Relaxed crystal structures

AgNbO3 (Cmcm), relaxed in r2SCAN:
{"group": "Cmcm", "cell": {"a": 7.806, "b": 7.87, "c": 7.886}, "sites": [["Ag", "4c", 0, 0.0041, 0.25], ["Ag", "4c", 0, 0.5061, 0.25], ["Nb", "8d", 0.25, 0.25, 0], ["O", "8e", 0.209, 0, 0], ["O", "8f", 0, 0.2889, 0.0343], ["O", "8g", 0.2154, 0.7436, 0.25]]}

CaZrO3 (Cmcm), relaxed in r2SCAN:
{"group": "Cmcm", "cell": {"a": 8.02, "b": 8.078, "c": 8.084}, "sites": [["Ca", "4c", 0, -0.0105, 0.25], ["Ca", "4c", 0, 0.5188, 0.25], ["Zr", "8d", 0.25, 0.25, 0], ["O", "8e", 0.1838, 0, 0], ["O", "8f", 0, 0.3112, 0.0529], ["O", "8g", 0.1879, 0.7418, 0.25]]}

NaNbO3 (Cmcm), relaxed in r2SCAN:
{"group": "Cmcm", "cell": {"a": 7.72, "b": 7.809, "c": 7.819}, "sites": [["Na", "4c", 0, 0.0036, 0.25], ["Na", "4c", 0, 0.5119, 0.25], ["Nb", "8d", 0.25, 0.25, 0], ["O", "8e", 0.2055, 0, 0], ["O", "8f", 0, 0.2924, 0.0405], ["O", "8g", 0.2085, 0.7433, 0.25]]}

SrSnO3 (Cmcm), relaxed in r2SCAN:
{"group": "Cmcm", "cell": {"a": 8.042, "b": 8.146, "c": 8.097}, "sites": [["Sr", "4c", 0, 0.0084, 0.25], ["Sr", "4c", 0, 0.5104, 0.25], ["Sn", "8d", 0.25, 0.25, 0], ["O", "8e", 0.2158, 0, 0], ["O", "8f", 0, 0.2817, 0.0425], ["O", "8g", 0.2062, 0.7476, 0.25]]}
